Relaxed structures: Pm-3n Nb3Pt(110) on C2/c LiTa3O8(110)

1 cell of Nb3Pt(110) on 1 of LiTa3O8(110), with [001] along [001]; the film is strained by +1.8% and −2.6% in the plane and +0.2% along its normal. The learned potential PET-MAD placed the film on the substrate, for up to three pairs of terminations. DFT then relaxed up to 6 Å on each side of the interface, with the rest of the substrate held and the rest of the film rigid, and the same atoms of each slab alone.

The interface (6 Li, 24 Nb, 48 O, 8 Pt and 18 Ta atoms), relaxed in r2SCAN+rVV10:
104
Lattice="5.0269 0 0 -0.0631 7.4212 0 0 0 50.4" pbc="T T F"
O 1.553 0.21 7.121
O 4.384 1.633 8.465
Ta 0.987 0.637 8.685
O 1.822 2.465 9.111
O -0.049 6.377 9.207
Li 0.864 4.193 9.368
O 2.62 0.104 9.895
O 4.011 4.068 9.904
Ta 3.462 2.24 10.008
Ta 3.546 5.955 10.357
O 1.813 5.09 10.925
O 0.058 1.329 10.979
O 2.62 2.249 11.803
O 4.388 6.093 12.003
Ta 1.045 1.495 12.599
Ta 1.056 5.082 12.729
O 0.29 3.396 12.79
O 1.878 7.146 12.823
O 4.471 0.894 13.603
O 2.642 4.855 13.674
Li 3.581 3.031 13.932
Ta 3.535 6.64 13.968
O 0.128 5.745 14.4
O 1.831 1.994 14.497
O 2.818 6.895 15.674
O 4.52 3.144 15.771
Ta 1.113 2.248 16.203
Li 1.067 5.857 16.239
O 2.007 4.034 16.497
O 0.24 0.573 16.568
O 2.782 1.715 17.303
O 4.344 5.513 17.368
Ta 3.626 3.79 17.461
Ta 3.581 7.387 17.486
O 0.268 2.819 18.204
O 1.958 6.609 18.266
O 4.506 0.136 19.237
O 2.754 3.768 19.175
Ta 1.131 2.99 19.955
Ta 1.085 6.587 19.98
O 1.993 1.241 20.138
O 0.367 4.864 20.073
O 4.534 2.383 20.873
O 2.705 6.343 20.944
Ta 3.662 0.707 21.238
Li 3.644 4.519 21.203
O 0.191 7.233 21.67
O 1.894 3.482 21.767
O 2.944 0.962 22.945
O 4.583 4.632 23.041
Ta 1.176 3.737 23.473
Li 1.131 7.346 23.509
O 0.304 2.061 23.838
O 2.07 5.522 23.767
O 2.845 3.213 24.555
Ta 3.691 1.472 24.729
Ta 3.69 5.272 24.734
O 4.422 6.992 24.695
O 2.054 0.569 25.393
O 0.323 4.295 25.53
O 4.472 1.662 26.497
O 2.86 5.23 26.491
Ta 1.124 0.708 27.027
O 1.975 2.605 27.11
Ta 1.23 4.406 27.281
O 0.532 6.335 27.416
Li 3.74 6.072 27.918
O 2.745 0.421 28.106
Ta 3.508 2.338 28.611
O 4.885 4.043 28.628
O 0.344 1.497 28.814
O 2.425 4.109 28.989
Nb 2.535 0.117 30.148
Nb 4.991 0.077 30.305
Nb 1.126 3.058 30.407
Nb 3.704 4.673 30.617
Pt 3.663 2.157 31.606
Pt 1.207 5.597 31.68
Nb 1.157 1.192 32.512
Nb 3.664 6.586 32.614
Nb 2.424 3.826 33.471
Nb 4.933 3.861 33.463
Nb 3.695 1.066 34.401
Nb 1.143 6.656 34.386
Pt 1.173 1.992 35.307
Pt 3.655 5.703 35.311
Nb 3.679 2.93 36.228
Nb 1.15 4.768 36.22
Nb 2.445 0.136 37.135
Nb 4.96 0.141 37.137
Nb 1.169 2.924 38.049
Nb 3.661 4.775 38.055
Pt 1.141 5.713 38.945
Pt 3.69 1.983 38.95
Nb 1.18 0.995 39.879
Nb 3.641 6.699 39.892
Nb 2.419 3.843 40.719
Nb 4.933 3.856 40.728
Nb 3.698 1.1 41.725
Nb 1.122 6.599 41.722
Pt 1.186 2.001 42.474
Pt 3.641 5.684 42.481
Nb 1.149 4.655 43.343
Nb 3.703 3.025 43.351

The strained slab of Pm-3n Nb3Pt(110) alone (24 Nb and 8 Pt atoms), relaxed in r2SCAN+rVV10:
32
Lattice="5.0269 0 0 -0.0631 7.4212 0 0 0 26.88" pbc="T T F"
Nb 2.491 0.035 6.831
Nb 5.002 0.037 6.844
Nb 1.21 2.848 7.537
Nb 3.705 4.646 7.535
Pt 3.729 1.979 8.248
Pt 1.183 5.515 8.246
Nb 1.224 0.982 9.286
Nb 3.689 6.508 9.288
Nb 2.456 3.748 10.198
Nb 4.97 3.745 10.213
Nb 3.737 0.974 11.067
Nb 1.177 6.519 11.066
Pt 1.217 1.89 12.02
Pt 3.699 5.601 12.025
Nb 3.723 2.827 12.941
Nb 1.193 4.665 12.934
Nb 2.488 0.034 13.849
Nb 5.003 0.038 13.85
Nb 1.212 2.822 14.763
Nb 3.704 4.672 14.769
Pt 3.733 1.881 15.664
Pt 1.184 5.611 15.659
Nb 1.223 0.893 16.593
Nb 3.684 6.596 16.606
Nb 2.462 3.74 17.433
Nb 4.976 3.753 17.442
Nb 3.741 0.997 18.439
Nb 1.165 6.496 18.435
Pt 1.229 1.898 19.187
Pt 3.684 5.581 19.195
Nb 3.747 2.923 20.064
Nb 1.192 4.552 20.057

The interface (6 Li, 24 Nb, 48 O, 8 Pt and 18 Ta atoms), relaxed in r2SCAN+rVV10:
104
Lattice="5.0269 0 0 -0.0631 7.4212 0 0 0 50.4" pbc="T T F"
O 1.553 0.21 6.905
O 4.384 1.633 8.248
Ta 0.987 0.637 8.469
O 1.822 2.465 8.895
O -0.049 6.377 8.991
Li 0.864 4.193 9.152
O 2.62 0.104 9.679
O 4.011 4.068 9.688
Ta 3.462 2.24 9.792
Ta 3.546 5.955 10.141
O 1.813 5.09 10.709
O 0.058 1.329 10.763
O 2.62 2.249 11.587
O 4.388 6.093 11.786
Ta 1.045 1.495 12.383
Ta 1.056 5.082 12.512
O 0.29 3.396 12.573
O 1.878 7.146 12.607
O 4.471 0.894 13.386
O 2.642 4.855 13.458
Li 3.581 3.031 13.716
Ta 3.535 6.64 13.752
O 0.128 5.745 14.184
O 1.831 1.994 14.28
O 2.818 6.895 15.458
O 4.52 3.144 15.555
Ta 1.113 2.248 15.987
Li 1.067 5.857 16.022
O 2.007 4.034 16.281
O 0.24 0.573 16.352
O 2.782 1.715 17.087
Ta 3.626 3.79 17.245
O 4.344 5.513 17.152
Ta 3.581 7.387 17.27
O 0.268 2.819 17.988
O 1.958 6.609 18.05
O 4.506 0.136 19.021
O 2.754 3.768 18.959
Ta 1.131 2.99 19.739
Ta 1.085 6.587 19.764
O 1.993 1.241 19.922
O 0.367 4.864 19.857
O 4.534 2.383 20.657
O 2.705 6.343 20.728
Ta 3.662 0.707 21.022
Li 3.644 4.519 20.986
O 0.191 7.233 21.454
O 1.894 3.482 21.551
O 2.944 0.962 22.728
O 4.583 4.632 22.825
Ta 1.176 3.737 23.257
Li 1.131 7.346 23.293
O 0.304 2.061 23.622
O 2.07 5.522 23.551
O 2.848 3.221 24.353
O 4.413 6.99 24.411
Ta 3.691 5.285 24.487
Ta 3.689 1.461 24.56
O 0.345 4.33 25.297
O 2.103 0.644 25.358
O 4.588 1.608 26.238
O 2.884 5.332 26.258
O 2.056 2.735 27
Ta 1.237 4.536 27.008
Ta 1.213 0.829 27.071
O 0.597 6.423 27.272
Li 3.737 6.4 27.623
O 2.84 0.585 28.106
O 4.747 4.051 28.164
Ta 3.522 2.41 28.521
O 0.32 1.66 28.69
O 2.301 4.335 28.769
Nb 0.819 3.394 30.09
Nb 3.446 4.98 30.342
Pt 3.273 2.278 31.112
Pt 0.821 6.039 31.295
Nb 0.799 1.427 31.945
Nb 3.311 7.033 31.935
Nb 4.567 4.122 32.895
Nb 2.071 4.169 32.889
Nb 3.325 1.348 33.811
Nb 0.774 7.029 33.84
Pt 0.816 2.333 34.725
Pt 3.298 6.028 34.692
Nb 3.316 3.262 35.638
Nb 0.786 5.101 35.63
Nb 2.081 0.469 36.545
Nb 4.597 0.473 36.546
Nb 0.805 3.257 37.459
Nb 3.297 5.108 37.465
Pt 3.323 2.325 38.376
Pt 0.778 6.036 38.371
Nb 0.813 1.397 39.297
Nb 3.281 6.966 39.3
Nb 2.055 4.175 40.169
Nb 4.569 4.184 40.178
Nb 3.326 1.417 41.096
Nb 0.769 6.941 41.094
Pt 0.806 2.412 42.062
Pt 3.287 5.944 42.065
Nb 3.315 3.279 42.859
Nb 0.789 5.074 42.853
Nb 2.08 0.471 43.584
Nb 4.595 0.463 43.578

The strained slab of Pm-3n Nb3Pt(110) alone (24 Nb and 8 Pt atoms), relaxed in r2SCAN+rVV10:
32
Lattice="5.0269 0 0 -0.0631 7.4212 0 0 0 26.88" pbc="T T F"
Nb 0.943 3.144 6.831
Nb 3.422 4.891 6.835
Pt 3.462 2.228 7.666
Pt 0.899 5.807 7.664
Nb 0.952 1.198 8.415
Nb 3.41 6.843 8.419
Nb 2.183 4.019 9.419
Nb 4.696 4.019 9.428
Nb 3.462 1.183 10.297
Nb 0.901 6.856 10.292
Pt 0.941 2.166 11.189
Pt 3.424 5.872 11.191
Nb 3.446 3.1 12.12
Nb 0.916 4.938 12.112
Nb 2.212 0.306 13.027
Nb 4.727 0.311 13.028
Nb 0.935 3.095 13.941
Nb 3.427 4.945 13.947
Pt 3.454 2.163 14.858
Pt 0.908 5.873 14.853
Nb 0.943 1.235 15.779
Nb 3.411 6.804 15.782
Nb 2.185 4.013 16.651
Nb 4.699 4.021 16.66
Nb 3.456 1.255 17.578
Nb 0.899 6.778 17.576
Pt 0.936 2.249 18.544
Pt 3.417 5.782 18.547
Nb 3.446 3.116 19.341
Nb 0.919 4.911 19.335
Nb 2.21 0.309 20.066
Nb 4.725 0.3 20.06

The interface (6 Li, 24 Nb, 48 O, 8 Pt and 18 Ta atoms), relaxed in r2SCAN+rVV10:
104
Lattice="5.0269 0 0 -0.0631 7.4212 0 0 0 50.4" pbc="T T F"
O 1.691 0.329 7.071
Li 3.03 1.61 7.166
O 4.431 1.613 8.359
Ta 0.999 0.579 8.682
O 1.977 2.326 8.916
O 4.927 6.402 9.089
O 2.612 0.042 9.853
O 3.97 4.04 9.862
Ta 3.5 2.246 10.011
Ta 3.556 5.883 10.296
O 0.108 1.31 10.867
O 1.842 5.128 10.957
O 2.619 2.244 11.732
O 4.397 6.093 11.945
Ta 1.033 1.482 12.563
O 0.282 3.367 12.736
Ta 1.049 5.064 12.671
O 1.874 7.171 12.801
O 4.471 0.894 13.552
O 2.642 4.855 13.623
Li 3.581 3.031 13.881
Ta 3.535 6.64 13.917
O 0.128 5.745 14.349
O 1.831 1.994 14.446
O 2.818 6.895 15.623
O 4.52 3.144 15.72
Ta 1.113 2.248 16.152
Li 1.067 5.857 16.188
O 2.007 4.034 16.446
O 0.24 0.573 16.517
O 2.782 1.715 17.252
O 4.344 5.513 17.317
Ta 3.626 3.79 17.41
Ta 3.581 7.387 17.436
O 0.268 2.819 18.154
O 1.958 6.609 18.215
O 2.754 3.768 19.125
O 4.506 0.136 19.186
Ta 1.131 2.99 19.904
Ta 1.085 6.587 19.93
O 0.367 4.864 20.022
O 1.993 1.241 20.087
O 4.534 2.383 20.822
O 2.705 6.343 20.893
Ta 3.662 0.707 21.187
Li 3.644 4.519 21.152
O 0.191 7.233 21.62
O 1.894 3.482 21.716
O 2.944 0.962 22.894
O 4.583 4.632 22.99
Ta 1.176 3.737 23.423
Li 1.131 7.346 23.458
O 2.07 5.522 23.716
O 0.304 2.061 23.788
O 2.852 3.192 24.472
O 4.452 7.02 24.621
Ta 3.695 1.477 24.66
Ta 3.708 5.3 24.708
O 2.094 0.471 25.306
O 0.291 4.329 25.464
O 2.802 5.202 26.399
O 4.42 1.626 26.498
Ta 1.139 0.729 26.883
O 1.945 2.596 26.892
Ta 1.243 4.489 27.254
O 0.499 6.407 27.302
O 4.519 3.961 28.139
O 2.566 0.484 28.194
Ta 3.437 2.309 28.387
O 0.064 1.29 28.995
O 1.907 3.47 29.013
Li 1.05 7.14 29.131
Nb 4.673 4.996 29.948
Nb 2.213 5.019 30.307
Nb 3.634 0.469 30.546
Nb 1.207 2.172 30.664
Pt 3.709 3.163 31.715
Pt 1.011 6.941 31.701
Nb 1.132 4.047 32.594
Nb 3.601 6.094 32.615
Nb 2.393 1.332 33.448
Nb 4.898 1.333 33.501
Nb 3.61 4.15 34.417
Nb 1.088 5.947 34.423
Pt 1.112 3.195 35.337
Pt 3.594 6.906 35.332
Nb 3.633 2.26 36.246
Nb 1.136 0.422 36.254
Nb 4.865 5.049 37.161
Nb 2.354 5.054 37.163
Nb 3.652 0.416 38.075
Nb 1.117 2.267 38.081
Pt 3.624 3.205 38.971
Pt 1.084 6.897 38.976
Nb 1.098 4.191 39.918
Nb 3.601 5.909 39.905
Nb 4.902 1.335 40.745
Nb 2.389 1.348 40.754
Nb 3.605 4.091 41.748
Nb 1.092 6.013 41.751
Pt 1.098 3.176 42.507
Pt 3.606 6.914 42.5
Nb 1.16 0.517 43.377
Nb 3.632 2.147 43.369
